Relaxed structures from a DFT study of Ru(EtCp)2 adsorbed on Ru(10-15) precovered with 1.2 (EtCp) per nm²

They can include metastable forms and reference structures, such as a clean host or a free molecule. Learned potentials proposed many of the starting structures, and made any amorphous part.

A slab (C28H36Ru101), relaxed in rev-vdW-DF2 with the first 50 atoms held:
165
Lattice="14.2115 0 0 -6.4626 11.9131 0 0 0 25" pbc="T T F"
Ru 7.378 0.919 6
Ru 6.086 3.301 6
Ru 4.793 5.684 6
Ru 3.501 8.067 6
Ru 2.208 10.449 6
Ru 0.273 0.148 6.134
Ru -1.02 2.53 6.134
Ru -2.312 4.913 6.134
Ru -3.605 7.296 6.134
Ru -4.897 9.678 6.134
Ru 4.793 1.058 6.803
Ru 3.501 3.441 6.803
Ru 2.208 5.824 6.803
Ru 0.916 8.206 6.803
Ru -0.377 10.589 6.803
Ru 11.899 0.287 6.937
Ru 10.607 2.67 6.937
Ru 9.314 5.053 6.937
Ru 8.022 7.435 6.937
Ru 6.729 9.818 6.937
Ru 2.208 1.198 7.607
Ru 0.916 3.581 7.607
Ru -0.377 5.963 7.607
Ru -1.669 8.346 7.607
Ru -2.962 10.729 7.607
Ru 9.314 0.427 7.741
Ru 8.022 2.81 7.741
Ru 6.729 5.192 7.741
Ru 5.437 7.575 7.741
Ru 4.144 9.957 7.741
Ru -0.377 1.338 8.411
Ru -1.669 3.72 8.411
Ru -2.962 6.103 8.411
Ru -4.254 8.485 8.411
Ru -5.547 10.868 8.411
Ru 6.729 0.567 8.544
Ru 5.437 2.949 8.544
Ru 4.144 5.332 8.544
Ru 2.852 7.714 8.544
Ru 1.559 10.097 8.544
Ru 11.25 1.477 9.214
Ru 9.957 3.86 9.214
Ru 8.665 6.242 9.214
Ru 7.372 8.625 9.214
Ru 6.08 11.008 9.214
Ru 4.144 0.706 9.348
Ru 2.852 3.089 9.348
Ru 1.559 5.471 9.348
Ru 0.267 7.854 9.348
Ru -1.026 10.237 9.348
Ru 8.673 1.623 10.02
Ru 7.379 4.003 10.014
Ru 6.079 6.385 10.005
Ru 4.788 8.77 10.01
Ru 3.5 11.149 10.019
Ru 1.575 0.848 10.128
Ru 0.282 3.235 10.122
Ru -1.021 5.616 10.114
Ru -2.305 7.991 10.143
Ru -3.603 10.379 10.132
Ru 6.08 1.757 10.768
Ru 4.782 4.145 10.774
Ru 3.501 6.518 10.781
Ru 2.198 8.895 10.772
Ru 0.904 11.291 10.785
Ru 13.174 0.982 10.939
Ru 11.878 3.35 10.906
Ru 10.591 5.753 10.95
Ru 9.301 8.138 10.919
Ru 8.02 10.508 10.943
Ru 3.474 1.889 11.63
Ru 0.875 6.65 11.649
Ru -0.423 9.025 11.622
Ru 10.59 1.121 11.725
Ru 2.176 4.268 11.659
Ru 7.983 5.882 11.717
Ru 6.7 8.273 11.704
Ru 5.433 10.655 11.707
Ru -1.704 11.414 11.658
Ru 9.303 3.497 11.753
Ru 0.866 2.017 12.331
Ru -0.421 4.387 12.326
Ru -2.972 9.16 12.347
Ru -4.283 11.578 12.339
Ru -1.654 6.807 12.356
Ru 4.11 8.372 12.449
Ru 7.956 1.272 12.457
Ru 6.693 3.634 12.452
Ru 5.375 6.001 12.456
Ru 2.852 10.791 12.541
Ru 12.571 2.217 13.079
Ru 11.257 4.509 13.104
Ru 7.394 11.755 13.097
Ru 2.89 6.207 13.219
Ru 9.893 6.946 13.178
Ru 8.724 9.36 13.164
Ru 5.446 1.447 13.288
Ru 4.165 3.816 13.299
Ru 1.574 8.548 13.258
Ru 0.289 10.973 13.262
H 6.395 8.106 14.518
C 7.47 8.222 14.673
C 3.376 10.148 14.699
C 2.863 11.482 14.671
H 9.945 0.463 14.765
H 0 4.756 14.8
Ru -2.501 6.43 14.834
C 8.391 7.084 14.763
H 4.44 9.924 14.808
H 2.24 0.813 14.937
H 6.64 10.981 14.922
H 8.028 6.074 14.973
C 1.434 11.435 15.043
H 0.251 7.405 15.082
C 6.06 2.54 15.213
C 5.331 3.817 15.236
C 2.321 9.207 15.157
C 8.097 9.398 15.223
C 1.099 10.034 15.232
C 9.667 7.596 15.299
C -4.721 9.083 15.327
H 7.133 2.476 15.391
H 5.813 4.773 15.437
C -0.624 5.38 15.444
H 3.261 6.435 15.369
C 5.103 1.494 15.479
H 1.109 2.94 15.527
C 3.95 3.517 15.518
H 7.437 0.322 15.623
C 3.803 2.098 15.593
H 12.449 2.904 15.607
C -0.463 6.79 15.63
H 10.054 3.625 15.746
H 4.598 7.568 15.694
H -3.967 9.771 15.713
C 7.409 10.646 15.686
H 5.319 0.488 15.84
H 3.193 4.225 15.847
H 0.235 9.709 15.817
H -6.061 11.453 15.787
C 2.541 1.351 15.866
C 3.649 7.188 16.098
H 10.005 7.112 16.232
C 1.38 2.229 16.322
C -1.691 4.915 16.289
C 2.625 8.287 16.333
H 0.486 1.624 16.533
C 12.092 3.49 16.481
H 2.755 0.558 16.609
C 10.587 3.284 16.649
C -1.402 7.215 16.613
H 1.687 7.836 16.692
H 10.358 2.218 16.803
H 5.881 9.684 16.921
C -2.16 6.062 17.011
H 3.864 6.632 17.025
H -1.548 8.232 16.972
C 6.645 10.472 17.007
H 1.631 2.797 17.232
H 2.982 8.932 17.163
H 6.141 11.408 17.291
H -1.583 3.083 17.359
H 10.191 3.839 17.514
H -2.969 6.056 17.74
H 7.337 10.188 17.814

A slab (C28H36Ru101), relaxed in rev-vdW-DF2 with the first 50 atoms held:
165
Lattice="14.2115 0 0 -6.4626 11.9131 0 0 0 25" pbc="T T F"
Ru 7.378 0.919 6
Ru 6.086 3.301 6
Ru 4.793 5.684 6
Ru 3.501 8.067 6
Ru 2.208 10.449 6
Ru 0.273 0.148 6.134
Ru -1.02 2.53 6.134
Ru -2.312 4.913 6.134
Ru -3.605 7.296 6.134
Ru -4.897 9.678 6.134
Ru 4.793 1.058 6.803
Ru 3.501 3.441 6.803
Ru 2.208 5.824 6.803
Ru 0.916 8.206 6.803
Ru -0.377 10.589 6.803
Ru 11.899 0.287 6.937
Ru 10.607 2.67 6.937
Ru 9.314 5.053 6.937
Ru 8.022 7.435 6.937
Ru 6.729 9.818 6.937
Ru 2.208 1.198 7.607
Ru 0.916 3.581 7.607
Ru -0.377 5.963 7.607
Ru -1.669 8.346 7.607
Ru -2.962 10.729 7.607
Ru 9.314 0.427 7.741
Ru 8.022 2.81 7.741
Ru 6.729 5.192 7.741
Ru 5.437 7.575 7.741
Ru 4.144 9.957 7.741
Ru -0.377 1.338 8.411
Ru -1.669 3.72 8.411
Ru -2.962 6.103 8.411
Ru -4.254 8.485 8.411
Ru -5.547 10.868 8.411
Ru 6.729 0.567 8.544
Ru 5.437 2.949 8.544
Ru 4.144 5.332 8.544
Ru 2.852 7.714 8.544
Ru 1.559 10.097 8.544
Ru 11.25 1.477 9.214
Ru 9.957 3.86 9.214
Ru 8.665 6.242 9.214
Ru 7.372 8.625 9.214
Ru 6.08 11.008 9.214
Ru 4.144 0.706 9.348
Ru 2.852 3.089 9.348
Ru 1.559 5.471 9.348
Ru 0.267 7.854 9.348
Ru -1.026 10.237 9.348
Ru 8.677 1.617 10.005
Ru 7.377 4.01 10.008
Ru 6.088 6.382 10.026
Ru 4.789 8.768 10.009
Ru 3.498 11.154 10.024
Ru 1.569 0.85 10.126
Ru 0.276 3.229 10.11
Ru -1.018 5.615 10.126
Ru -2.325 7.996 10.098
Ru -3.611 10.387 10.12
Ru 6.083 1.761 10.782
Ru 4.787 4.15 10.78
Ru 3.498 6.528 10.767
Ru 2.202 8.903 10.788
Ru 0.907 11.292 10.774
Ru 13.178 0.987 10.936
Ru 11.896 3.356 10.901
Ru 10.585 5.758 10.947
Ru 8.016 10.502 10.945
Ru 9.316 8.105 10.96
Ru 3.469 1.883 11.64
Ru 2.158 4.261 11.623
Ru 0.891 6.64 11.639
Ru -0.432 9.005 11.598
Ru -1.697 11.412 11.639
Ru 10.592 1.12 11.73
Ru 8.017 5.886 11.717
Ru 6.696 8.269 11.71
Ru 5.418 10.635 11.72
Ru 9.262 3.485 11.753
Ru 0.861 2.033 12.335
Ru -2.958 9.181 12.317
Ru -4.296 11.594 12.328
Ru -0.439 4.42 12.383
Ru -1.652 6.797 12.381
Ru 4.111 8.396 12.445
Ru 7.974 1.272 12.453
Ru 6.701 3.601 12.451
Ru 5.406 6.006 12.555
Ru 2.83 10.792 12.56
Ru 12.561 2.199 13.078
Ru 11.229 4.456 13.057
Ru 8.704 9.366 13.143
Ru 7.391 11.761 13.091
Ru 5.471 1.404 13.199
Ru 2.831 6.118 13.236
Ru 1.547 8.544 13.245
Ru 0.248 10.941 13.236
Ru 4.183 3.736 13.264
Ru 10.068 7.067 13.251
Ru -1.582 5.843 14.602
C 5.935 5.653 14.7
C 3.285 10.353 14.738
C 2.546 11.576 14.732
H 9.473 0.648 14.833
H 7 5.861 14.797
C 4.898 6.643 14.81
H 5.071 7.715 14.924
H 4.368 10.305 14.864
H -6.368 11.864 15.029
C 5.337 4.356 15.072
C -3.87 8.355 15.129
C 8.018 8.408 15.145
C 2.368 9.252 15.094
C -4.346 9.745 15.055
H -3.687 10.61 15.147
C 1.144 11.312 15.135
C 3.653 5.997 15.217
C 9.174 7.505 15.207
C 1.044 9.853 15.236
H 9.588 4.01 15.308
H 6.987 8.087 15.258
C 8.446 9.769 15.274
H 4.85 0.152 15.419
C 3.943 4.563 15.357
H 5.928 3.536 15.483
H -2.869 8.11 15.48
H 11.601 2.523 15.589
H -0.081 3.521 15.616
H 6.542 10.703 15.558
H 7.038 1.377 15.701
H 9.134 6.526 15.692
H 2.696 8.425 15.727
C 7.611 10.945 15.67
H 2.04 3.676 15.768
H 0.224 9.352 15.753
H 3.4 2.569 15.907
H 2.949 6.498 15.888
C -0.613 4.396 15.984
H 0.969 6 15.99
C 6.917 0.348 16.095
C 3.077 3.601 16.127
C -0.057 5.707 16.186
H 9.218 2.617 16.348
C 9.814 3.539 16.281
C -2 4.42 16.346
C 5.437 0.07 16.355
C 11.305 3.226 16.399
C -2.303 5.767 16.73
C -1.106 6.554 16.661
H -1.187 10.968 16.753
H -1.014 7.605 16.928
H -3.277 6.132 17.049
H 7.464 0.322 17.06
H 5.024 0.786 17.083
H 9.478 4.212 17.086
C 7.892 11.441 17.098
H -5.267 11.745 17.203
H 13.719 0.393 17.339
H 11.497 2.689 17.348
C 3.129 3.849 17.642
H 7.69 10.643 17.828
H 2.775 4.861 17.891
H 4.156 3.748 18.023
H 2.49 3.129 18.176

A slab (C28H36Ru101), relaxed in rev-vdW-DF2 with the first 50 atoms held:
165
Lattice="14.2115 0 0 -6.4626 11.9131 0 0 0 25" pbc="T T F"
Ru 7.378 0.919 6
Ru 6.086 3.301 6
Ru 4.793 5.684 6
Ru 3.501 8.067 6
Ru 2.208 10.449 6
Ru 0.273 0.148 6.134
Ru -1.02 2.53 6.134
Ru -2.312 4.913 6.134
Ru -3.605 7.296 6.134
Ru -4.897 9.678 6.134
Ru 4.793 1.058 6.803
Ru 3.501 3.441 6.803
Ru 2.208 5.824 6.803
Ru 0.916 8.206 6.803
Ru -0.377 10.589 6.803
Ru 11.899 0.287 6.937
Ru 10.607 2.67 6.937
Ru 9.314 5.053 6.937
Ru 8.022 7.435 6.937
Ru 6.729 9.818 6.937
Ru 2.208 1.198 7.607
Ru 0.916 3.581 7.607
Ru -0.377 5.963 7.607
Ru -1.669 8.346 7.607
Ru -2.962 10.729 7.607
Ru 9.314 0.427 7.741
Ru 8.022 2.81 7.741
Ru 6.729 5.192 7.741
Ru 5.437 7.575 7.741
Ru 4.144 9.957 7.741
Ru -0.377 1.338 8.411
Ru -1.669 3.72 8.411
Ru -2.962 6.103 8.411
Ru -4.254 8.485 8.411
Ru -5.547 10.868 8.411
Ru 6.729 0.567 8.544
Ru 5.437 2.949 8.544
Ru 4.144 5.332 8.544
Ru 2.852 7.714 8.544
Ru 1.559 10.097 8.544
Ru 11.25 1.477 9.214
Ru 9.957 3.86 9.214
Ru 8.665 6.242 9.214
Ru 7.372 8.625 9.214
Ru 6.08 11.008 9.214
Ru 4.144 0.706 9.348
Ru 2.852 3.089 9.348
Ru 1.559 5.471 9.348
Ru 0.267 7.854 9.348
Ru -1.026 10.237 9.348
Ru 8.674 1.622 10.01
Ru 7.375 4 10.011
Ru 6.08 6.382 10.006
Ru 4.788 8.773 10.005
Ru 3.499 11.151 10.021
Ru 1.574 0.846 10.125
Ru 0.282 3.236 10.125
Ru -1.02 5.615 10.119
Ru -2.306 7.987 10.141
Ru -3.607 10.376 10.131
Ru 6.082 1.763 10.78
Ru 4.773 4.133 10.814
Ru 3.498 6.519 10.772
Ru 2.202 8.903 10.778
Ru 0.907 11.291 10.776
Ru 13.175 0.98 10.933
Ru 11.884 3.349 10.9
Ru 10.595 5.753 10.946
Ru 9.302 8.135 10.92
Ru 8.02 10.508 10.939
Ru 3.47 1.898 11.639
Ru 0.877 6.651 11.648
Ru -0.422 9.017 11.614
Ru -1.709 11.401 11.64
Ru 10.593 1.124 11.727
Ru 2.19 4.261 11.654
Ru 7.986 5.876 11.718
Ru 6.702 8.277 11.702
Ru 5.432 10.654 11.709
Ru 9.3 3.493 11.757
Ru 0.862 2.012 12.327
Ru -0.42 4.386 12.325
Ru -2.972 9.161 12.342
Ru -4.286 11.573 12.336
Ru 5.399 6.051 12.449
Ru -1.652 6.805 12.361
Ru 4.115 8.359 12.447
Ru 7.961 1.278 12.454
Ru 6.73 3.628 12.457
Ru 2.847 10.804 12.547
Ru 12.567 2.213 13.075
Ru 11.251 4.496 13.098
Ru 7.387 11.747 13.089
Ru 5.476 1.368 13.223
Ru 2.879 6.227 13.199
Ru 9.906 6.946 13.186
Ru 8.722 9.357 13.161
Ru 0.263 10.957 13.242
Ru 1.599 8.559 13.256
Ru 4.228 3.85 13.441
H 6.436 8.185 14.629
C 7.518 8.276 14.746
C 3.369 10.31 14.705
C 2.693 11.568 14.704
H 9.659 0.619 14.79
H 0.014 4.652 14.791
Ru -2.47 6.358 14.841
C 8.423 7.126 14.81
H 4.451 10.209 14.815
H 1.281 2.465 14.865
H 8.054 6.117 15.013
H 6.749 11.048 14.991
H 0.295 7.304 15.103
C 2.429 9.235 15.115
C 1.284 11.343 15.079
H 2.323 1.083 15.186
C 4.676 2.487 15.218
C 8.194 9.448 15.248
C 1.121 9.9 15.232
C 3.31 2.959 15.339
C 5.548 3.64 15.303
H 6.637 3.612 15.315
C 9.728 7.613 15.288
C -4.629 9.102 15.304
H 4.976 1.433 15.401
C 4.736 4.801 15.447
C -0.599 5.281 15.443
C 2.098 2.109 15.526
C 3.359 4.385 15.467
H 12.47 2.81 15.587
H 5.101 5.818 15.566
C -0.421 6.689 15.646
H -3.844 9.78 15.644
H 7.198 0.155 15.686
H 10.074 3.521 15.745
H 2.499 5.024 15.673
C 7.557 10.72 15.716
H -5.895 11.517 15.748
H 3.869 7.796 15.753
H 0.294 9.468 15.798
C 2.91 8.208 16.121
H 10.106 7.132 16.208
H 2.208 7.361 16.181
C -1.67 4.817 16.284
C 12.116 3.391 16.468
C 10.613 3.179 16.644
C -1.356 7.109 16.634
H 10.389 2.113 16.799
C 1.611 2.113 16.982
C -2.13 5.96 17.016
H -1.492 8.124 17.003
H 0.706 1.496 17.09
H 6.108 9.8 17.066
C 6.872 10.59 17.084
H -1.553 2.977 17.339
H 1.363 3.133 17.311
H 6.384 11.535 17.369
H 10.223 3.733 17.512
C 3.095 8.807 17.523
H 3.769 9.676 17.497
H 2.381 1.716 17.662
H -2.936 5.954 17.749
H 2.131 9.146 17.933
H 7.61 10.332 17.859
H 3.518 8.066 18.219

A slab (C28H36Ru101), relaxed in rev-vdW-DF2 with the first 50 atoms held:
165
Lattice="14.2115 0 0 -6.4626 11.9131 0 0 0 32.5" pbc="T T F"
Ru 7.378 0.919 6
Ru 6.086 3.301 6
Ru 4.793 5.684 6
Ru 3.501 8.067 6
Ru 2.208 10.449 6
Ru 0.273 0.148 6.134
Ru -1.02 2.53 6.134
Ru -2.312 4.913 6.134
Ru -3.605 7.296 6.134
Ru -4.897 9.678 6.134
Ru 4.793 1.058 6.803
Ru 3.501 3.441 6.803
Ru 2.208 5.824 6.803
Ru 0.916 8.206 6.803
Ru -0.377 10.589 6.803
Ru 11.899 0.287 6.937
Ru 10.607 2.67 6.937
Ru 9.314 5.053 6.937
Ru 8.022 7.435 6.937
Ru 6.729 9.818 6.937
Ru 2.208 1.198 7.607
Ru 0.916 3.581 7.607
Ru -0.377 5.963 7.607
Ru -1.669 8.346 7.607
Ru -2.962 10.729 7.607
Ru 9.314 0.427 7.741
Ru 8.022 2.81 7.741
Ru 6.729 5.192 7.741
Ru 5.437 7.575 7.741
Ru 4.144 9.957 7.741
Ru -0.377 1.338 8.411
Ru -1.669 3.72 8.411
Ru -2.962 6.103 8.411
Ru -4.254 8.485 8.411
Ru -5.547 10.868 8.411
Ru 6.729 0.567 8.544
Ru 5.437 2.949 8.544
Ru 4.144 5.332 8.544
Ru 2.852 7.714 8.544
Ru 1.559 10.097 8.544
Ru 11.25 1.477 9.214
Ru 9.957 3.86 9.214
Ru 8.665 6.242 9.214
Ru 7.372 8.625 9.214
Ru 6.08 11.008 9.214
Ru 4.144 0.706 9.348
Ru 2.852 3.089 9.348
Ru 1.559 5.471 9.348
Ru 0.267 7.854 9.348
Ru -1.026 10.237 9.348
Ru 8.672 1.619 10.011
Ru 7.375 4.006 9.999
Ru 6.089 6.386 10.01
Ru 4.795 8.77 10.016
Ru 3.5 11.15 10.03
Ru 1.575 0.852 10.113
Ru 0.277 3.239 10.121
Ru -1.016 5.612 10.12
Ru -2.316 7.996 10.117
Ru -3.603 10.378 10.12
Ru 6.079 1.76 10.793
Ru 4.788 4.142 10.794
Ru 3.503 6.524 10.791
Ru 2.197 8.896 10.785
Ru 0.908 11.291 10.785
Ru 13.174 0.973 10.933
Ru 11.881 3.363 10.942
Ru 10.597 5.748 10.938
Ru 9.297 8.124 10.945
Ru 7.997 10.514 10.934
Ru 0.888 6.652 11.645
Ru -0.432 9.02 11.612
Ru -1.705 11.417 11.639
Ru 10.593 1.128 11.726
Ru 3.482 1.89 11.656
Ru 9.288 3.492 11.712
Ru 2.185 4.268 11.657
Ru 7.998 5.883 11.713
Ru 6.705 8.265 11.742
Ru 5.424 10.649 11.737
Ru 0.878 2.022 12.327
Ru -0.407 4.388 12.334
Ru -1.683 6.799 12.317
Ru -3.013 9.186 12.33
Ru -4.299 11.547 12.333
Ru 7.97 1.277 12.455
Ru 6.69 3.628 12.475
Ru 5.396 6.01 12.465
Ru 4.123 8.377 12.458
Ru 2.832 10.782 12.562
Ru 12.607 2.178 13.083
Ru 11.294 4.598 13.144
Ru 10.011 6.971 13.149
Ru 8.689 9.376 13.084
Ru 7.418 11.74 13.089
Ru 5.468 1.45 13.223
Ru 4.2 3.818 13.231
Ru 2.9 6.171 13.236
Ru 0.254 10.963 13.243
Ru 1.547 8.536 13.257
H 7.864 4.122 14.578
C 2.707 11.446 14.742
H 9.752 0.451 14.842
C 3.276 10.138 14.778
H 4.348 9.956 14.888
C -2.416 5.553 15.107
H 6.865 6.366 15.095
C -3.04 6.889 15.101
C 1.275 11.343 15.086
C 2.243 9.153 15.177
C 0.99 9.924 15.234
C 10.736 4.587 15.267
C 9.481 5.302 15.312
H 3.499 6.423 15.297
C 9.757 6.711 15.306
H -2.492 7.804 15.321
H -1.372 5.389 15.374
C 8.151 4.665 15.517
H 10.85 3.564 15.63
H 7.22 0.208 15.651
H 9.061 7.473 15.659
H 4.604 7.73 15.794
H 0.115 9.543 15.765
C 7.028 5.622 15.894
H 6.084 5.071 16.022
C 3.684 7.2 16.083
H 8.258 3.861 16.268
C 2.498 8.132 16.274
H 1.58 7.539 16.424
H 7.248 6.159 16.829
H 3.887 6.631 17.003
H 2.652 8.697 17.216
H 7.305 8.215 18.645
H 5.692 6.29 18.787
H 8.132 6.732 19.16
H 5.457 9.696 19.181
C 7.373 7.472 19.454
C 6.026 6.798 19.712
C 4.773 9.113 19.794
C 4.939 7.731 20.162
H 3.151 10.601 20.268
H 7.725 7.991 20.357
C 3.551 9.595 20.37
H 6.143 6.003 20.467
C 3.802 7.371 20.966
C 2.949 8.516 21.096
H 3.616 6.386 21.389
H 2.01 8.556 21.641
Ru 4.9 8.971 21.974
H 7.273 10.687 22.159
C 6.576 10.118 22.769
H 5.525 5.761 22.943
H 7.548 8.094 22.892
C 6.719 8.745 23.158
H 4.965 11.62 23.233
C 5.357 10.612 23.339
H 7.041 5.933 23.854
C 5.948 5.855 23.954
C 5.588 8.377 23.969
C 4.752 9.542 24.075
H 5.732 4.931 24.509
H 3.819 9.596 24.632
C 5.363 7.071 24.672
H 4.279 6.933 24.819
H 5.803 7.139 25.684
